Relaxed point defects in Sb2SiTe4 (R-3m)

Each is one defect in a periodic cell, named by the atoms that it adds and removes. Nearby atoms may have rearranged, and its site needn't be the most stable one. Unless it was free, the lattice is the bulk crystal's, which may come from another functional.

One interstitial C atom (CSb14Si7Te28, charge +2), loosely relaxed in r2SCAN+rVV10:
50
Lattice="-10.5496 3.6545 0 -2.1099 10.9635 0 0 -4.8727 -13.7572" pbc="T T T"
Si -6.371 -1.173 -13.676
Si -4.229 2.443 -13.701
Si -8.394 2.508 -13.658
Si -2.148 6.037 -13.694
Si -6.308 6.08 -13.722
Si -10.493 6.175 -13.658
C -2.194 -1.264 -12.533
Te -2.138 -3.498 -12.083
Te -4.163 -0.1 -12.075
Te -8.437 0.004 -12.089
Te -2.108 3.649 -12.091
Te -6.296 3.664 -12.102
Te -8.431 7.326 -12.108
Te -10.529 3.621 -12.019
Sb -6.399 1.181 -10.109
Sb -8.507 4.894 -10.115
Sb -10.55 1.24 -9.961
Sb -2.12 1.253 -9.984
Sb -10.595 8.546 -10.038
Sb -4.262 4.888 -9.899
Sb -6.386 8.511 -9.904
Te -4.223 2.446 -8.289
Te -8.377 2.46 -8.314
Te -10.519 6.1 -8.27
Te -8.443 9.772 -8.257
Te -2.073 -1.197 -8.229
Te -6.306 6.085 -8.188
Te -2.074 6.095 -8.218
Te -10.549 3.639 -5.523
Te -4.272 -0.028 -5.43
Te -2.125 3.634 -5.433
Te -6.316 3.655 -5.377
Te -8.428 7.284 -5.399
Te -4.248 7.312 -5.449
Te -10.576 10.939 -5.441
Sb -2.124 1.18 -3.772
Sb -2.098 8.609 -3.784
Sb -6.377 1.165 -3.697
Sb -8.332 4.851 -3.704
Sb -4.18 4.925 -3.682
Sb -10.497 8.508 -3.672
Sb -6.302 8.507 -3.614
Te -4.219 2.42 -1.654
Te -8.467 2.434 -1.563
Te -10.59 6.103 -1.557
Te -6.336 6.081 -1.579
Te -2.075 6.052 -1.57
Te -8.432 9.751 -1.567
Te -4.205 9.721 -1.549
Si -2.134 3.635 -0.655

One interstitial C atom (CSb14Si7Te28, charge +4), loosely relaxed in r2SCAN+rVV10:
50
Lattice="-10.5496 3.6545 0 -2.1099 10.9635 0 0 -4.8727 -13.7572" pbc="T T T"
Si -10.482 -1.137 -13.751
Si -10.401 5.936 -13.735
Te -8.428 0.022 -12.165
Te -10.544 3.632 -12.159
Te -8.468 7.319 -12.172
Te -4.204 7.301 -12.154
Te -4.209 -0.013 -12.144
Te -6.294 3.644 -12.098
Te -2.106 3.68 -12.097
Sb -2.194 1.158 -10.184
Sb -6.324 1.373 -10.191
Sb -4.083 4.844 -10.214
Sb -6.299 8.519 -10.188
Sb -8.494 4.876 -10.138
Sb -10.584 8.61 -10.116
Sb -10.567 1.228 -9.991
Te -2.109 -1.186 -8.359
Te -4.181 2.429 -8.393
Te -8.399 2.47 -8.369
Te -2.075 6.105 -8.311
Te -10.349 6.235 -8.25
Te -6.558 6.221 -8.222
Te -8.376 9.488 -8.205
C -8.416 7.325 -7.593
Te -2.177 3.661 -5.476
Te -4.247 7.328 -5.5
Te -4.229 -0.02 -5.413
Te -6.348 3.569 -5.439
Te -10.563 3.651 -5.415
Te -8.472 7.274 -5.4
Te -10.598 10.932 -5.431
Sb -4.222 4.889 -3.756
Sb -6.298 1.157 -3.664
Sb -2.106 1.243 -3.702
Sb -2.117 8.523 -3.705
Sb -10.679 8.589 -3.697
Sb -6.178 8.553 -3.665
Sb -8.398 4.674 -3.646
Te -8.475 2.437 -1.598
Te -4.248 2.469 -1.602
Te -2.109 6.044 -1.614
Te -10.536 6.056 -1.58
Te -8.433 9.741 -1.575
Te -4.272 9.755 -1.593
Te -6.316 6.081 -1.538
Si -2.091 3.631 -0.071
Si -6.367 11.111 -0.079
Si -6.388 3.673 -0.012
Si -8.466 7.253 -0.04
Si -4.314 7.331 -0.03

One interstitial C atom (CSb14Si7Te28), relaxed in r2SCAN+rVV10:
50
Lattice="-10.5496 3.6545 0 -2.1099 10.9635 0 0 -4.8727 -13.7572" pbc="T T T"
Si -8.433 2.397 -13.749
Si -2.745 -1.453 -13.5
Si -5.938 -1.441 -13.522
C -4.349 -1.13 -12.465
Te -2.035 3.735 -12.248
Te -8.525 7.114 -12.197
Te -4.189 7.154 -12.17
Te -8.31 -0.061 -12.134
Te -10.608 3.624 -12.106
Te -6.415 3.684 -12.13
Te -4.158 0.879 -11.892
Sb -6.417 8.497 -10.555
Sb -10.573 1.195 -10.219
Sb -8.493 4.795 -10.056
Sb -4.332 4.833 -9.975
Sb -10.572 8.55 -10.007
Sb -6.429 1.283 -9.915
Sb -1.92 1.327 -9.882
Te -2.168 -1.238 -8.552
Te -6.305 6.081 -8.361
Te -8.337 9.731 -8.436
Te -2.126 6.083 -8.331
Te -8.594 2.441 -8.243
Te -4.193 2.392 -8.165
Te -10.385 6.16 -8.113
Te -2.119 3.667 -5.564
Te -4.181 -0.142 -5.463
Te -6.357 3.573 -5.463
Te -10.581 10.894 -5.517
Te -10.531 3.605 -5.437
Te -4.27 7.238 -5.387
Te -8.395 7.281 -5.435
Sb -6.344 1.114 -3.818
Sb -2.038 1.204 -3.796
Sb -10.502 8.413 -3.777
Sb -4.233 4.789 -3.731
Sb -8.466 4.817 -3.646
Sb -6.276 8.44 -3.59
Sb -2.065 8.451 -3.591
Te -4.261 2.256 -1.698
Te -8.419 2.365 -1.668
Te -10.477 6.068 -1.664
Te -4.177 9.822 -1.718
Te -2.177 6.061 -1.608
Te -8.473 9.664 -1.621
Te -6.196 6.031 -1.501
Si -4.073 7.451 -0.249
Si -10.345 3.653 -0.082
Si -10.698 10.926 -0.05
Si -6.445 10.816 -0.044

One interstitial C atom (CSb14Si7Te28, charge -2), relaxed in r2SCAN+rVV10:
50
Lattice="-10.5496 3.6545 0 -2.1099 10.9635 0 0 -4.8727 -13.7572" pbc="T T T"
Si -10.439 -1.239 -13.754
Si -8.375 2.37 -13.674
Si -6.007 -1.556 -13.61
Si -2.82 -1.617 -13.579
Si -6.537 6.598 -13.616
Te -8.499 -0.01 -12.055
Te -10.567 3.617 -12.092
Te -2.116 3.683 -12.123
Te -4.266 0.091 -12.013
Te -6.37 3.593 -12.041
Te -4.216 7.203 -12.012
Te -8.58 7.238 -11.923
Sb -10.576 1.193 -10.116
Sb -8.544 4.752 -10.092
Sb -6.413 1.247 -10.017
Sb -2.112 1.219 -10.036
Sb -4.322 4.831 -9.943
Sb -6.394 8.528 -9.917
Sb -10.658 8.557 -9.94
Te -2.084 -1.161 -8.303
Te -8.456 2.357 -8.234
Te -4.234 2.413 -8.224
Te -10.528 6.062 -8.24
Te -6.352 6.085 -8.234
Te -2.161 6.094 -8.203
Te -8.469 9.715 -8.206
Te -4.21 -0.028 -5.47
Te -10.315 3.606 -5.51
Te -6.307 3.726 -5.532
Te -2.059 3.678 -5.494
Te -4.213 7.593 -5.535
Te -10.595 10.887 -5.444
Te -8.426 7.294 -5.339
Sb -4.193 5.134 -3.921
Sb -1.814 1.1 -3.815
Sb -6.285 1.215 -3.848
Sb -8.36 4.899 -3.597
Sb -10.464 8.547 -3.59
Sb -6.245 8.567 -3.582
Sb -2.011 8.55 -3.537
Te -3.983 2.568 -2.436
Te -10.47 6.036 -1.636
Te -6.245 6.103 -1.587
Te -2.131 6.151 -1.608
Te -8.436 9.824 -1.592
Te -4.177 9.8 -1.608
Te -8.34 2.42 -1.531
C -4.454 2.354 -0.36
Si -4.181 7.377 -0.031
Si -10.638 10.956 -0.004

One interstitial C atom (CSb14Si7Te28, charge -1, atomic moments summing to 0.6 μB), loosely relaxed in r2SCAN+rVV10:
50
Lattice="-10.5496 3.6545 0 -2.1099 10.9635 0 0 -4.8727 -13.7572" pbc="T T T"
Si -2.729 -1.47 -13.503
Si -5.924 -1.441 -13.536
C -4.335 -1.165 -12.49
Te -2.037 3.736 -12.245
Te -8.513 7.108 -12.186
Te -4.182 7.15 -12.18
Te -8.331 -0.051 -12.131
Te -10.602 3.616 -12.104
Te -6.4 3.684 -12.135
Te -4.196 0.85 -11.887
Sb -6.393 8.513 -10.563
Sb -10.561 1.198 -10.19
Sb -8.484 4.792 -10.048
Sb -4.317 4.847 -9.98
Sb -10.569 8.539 -10.019
Sb -6.438 1.281 -9.906
Sb -1.946 1.302 -9.905
Te -2.146 -1.231 -8.51
Te -6.297 6.094 -8.368
Te -8.342 9.722 -8.439
Te -2.107 6.079 -8.327
Te -8.581 2.431 -8.218
Te -4.19 2.421 -8.178
Te -10.392 6.146 -8.143
Te -2.117 3.661 -5.553
Te -4.187 -0.095 -5.484
Te -6.373 3.581 -5.465
Te -10.584 10.894 -5.502
Te -10.537 3.605 -5.437
Te -4.265 7.246 -5.403
Te -8.4 7.275 -5.425
Sb -6.337 1.119 -3.799
Sb -2.037 1.188 -3.786
Sb -10.508 8.422 -3.759
Sb -4.239 4.793 -3.732
Sb -8.461 4.82 -3.63
Sb -6.274 8.446 -3.6
Sb -2.069 8.452 -3.578
Te -4.257 2.27 -1.724
Te -8.419 2.364 -1.66
Te -10.473 6.076 -1.663
Te -4.169 9.831 -1.73
Te -6.233 6.041 -1.55
Te -2.176 6.057 -1.602
Te -8.477 9.668 -1.632
Si -4.103 7.44 -0.23
Si -10.356 3.655 -0.084
Si -8.432 7.264 0
Si -6.446 10.818 -0.04
Si -10.703 10.925 -0.027

One interstitial C atom (CSb14Si7Te28, charge +1, atomic moments summing to 0.6 μB), loosely relaxed in r2SCAN+rVV10:
50
Lattice="-10.5496 3.6545 0 -2.1099 10.9635 0 0 -4.8727 -13.7572" pbc="T T T"
Si -2.107 -1.216 -13.015
Te -4.841 0.392 -12.428
Te -8.464 -0.028 -12.175
Te -2.133 3.567 -12.204
Te -6.306 3.721 -12.181
Te -8.365 7.349 -12.175
Te -10.365 3.619 -12.103
Te -4.067 7.18 -12.076
C -3.216 -0.586 -11.561
Sb -2.092 0.936 -10.217
Sb -6.093 8.675 -10.233
Sb -10.465 1.132 -10.001
Sb -6.433 1.28 -9.976
Sb -4.246 4.776 -9.987
Sb -10.528 8.474 -9.979
Sb -8.398 4.923 -9.886
Te -4.144 2.266 -8.358
Te -8.303 9.746 -8.408
Te -1.984 -1.297 -8.257
Te -8.451 2.497 -8.16
Te -6.223 6.029 -8.248
Te -2.024 6.025 -8.239
Te -10.484 6.111 -8.248
Te -4.195 -0.004 -5.507
Te -2.099 3.687 -5.516
Te -8.421 7.319 -5.46
Te -10.555 3.622 -5.388
Te -6.289 3.589 -5.442
Te -4.242 7.256 -5.403
Te -10.521 10.958 -5.435
Sb -2.071 1.241 -3.81
Sb -6.244 1.223 -3.683
Sb -4.219 4.815 -3.679
Sb -8.443 4.892 -3.669
Sb -10.496 8.514 -3.749
Sb -6.303 8.547 -3.693
Sb -2.103 8.418 -3.6
Te -8.44 2.365 -1.677
Te -6.302 6.151 -1.71
Te -4.178 9.816 -1.683
Te -10.469 6.034 -1.62
Te -8.409 9.729 -1.581
Te -4.21 2.497 -1.481
Te -2.134 6.076 -1.538
Si -4.153 7.504 -0.165
Si -6.403 3.483 -0.135
Si -8.405 7.249 -0.051
Si -10.469 3.684 -0.037
Si -10.601 10.938 -0.024
Si -6.398 10.969 -0.017

One interstitial C atom (CSb14Si7Te28, charge +3, atomic moments summing to 0.5 μB), loosely relaxed in r2SCAN+rVV10:
50
Lattice="-10.5496 3.6545 0 -2.1099 10.9635 0 0 -4.8727 -13.7572" pbc="T T T"
Si -6.376 -1.201 -13.695
Si -8.386 2.466 -13.666
Si -4.216 2.468 -13.716
Si -6.359 6.063 -13.73
Si -12.638 9.695 -13.688
Si -10.517 6.173 -13.65
C -2.2 -1.273 -12.623
Te -2.143 -3.456 -12.081
Te -4.051 -0.128 -12.08
Te -8.423 0.008 -12.079
Te -6.3 3.666 -12.086
Te -2.105 3.661 -12.085
Te -8.428 7.33 -12.088
Te -10.608 3.601 -12.01
Sb -8.505 4.903 -10.107
Sb -10.577 1.223 -9.961
Sb -6.4 1.211 -10.009
Sb -2.088 1.258 -9.96
Sb -10.592 8.554 -10.029
Sb -4.264 4.874 -9.89
Sb -6.374 8.521 -9.894
Te -8.383 2.454 -8.321
Te -10.498 6.116 -8.258
Te -2.063 -1.189 -8.212
Te -4.215 2.458 -8.25
Te -6.333 6.085 -8.215
Te -2.087 6.088 -8.217
Te -8.445 9.768 -8.239
Te -10.549 3.667 -5.498
Te -4.258 7.323 -5.454
Te -10.582 10.933 -5.455
Te -4.267 -0.042 -5.435
Te -6.326 3.639 -5.404
Te -2.13 3.638 -5.447
Te -8.428 7.282 -5.406
Sb -2.124 1.177 -3.755
Sb -2.12 8.613 -3.795
Sb -6.37 1.127 -3.726
Sb -8.321 4.847 -3.716
Sb -4.186 4.918 -3.715
Sb -10.502 8.496 -3.701
Sb -6.302 8.505 -3.589
Te -4.228 2.433 -1.647
Te -10.583 6.102 -1.562
Te -6.338 6.088 -1.553
Te -2.086 6.085 -1.578
Te -8.44 9.745 -1.559
Te -8.453 2.428 -1.541
Te -4.208 9.725 -1.548
Si -2.132 3.653 -0.734
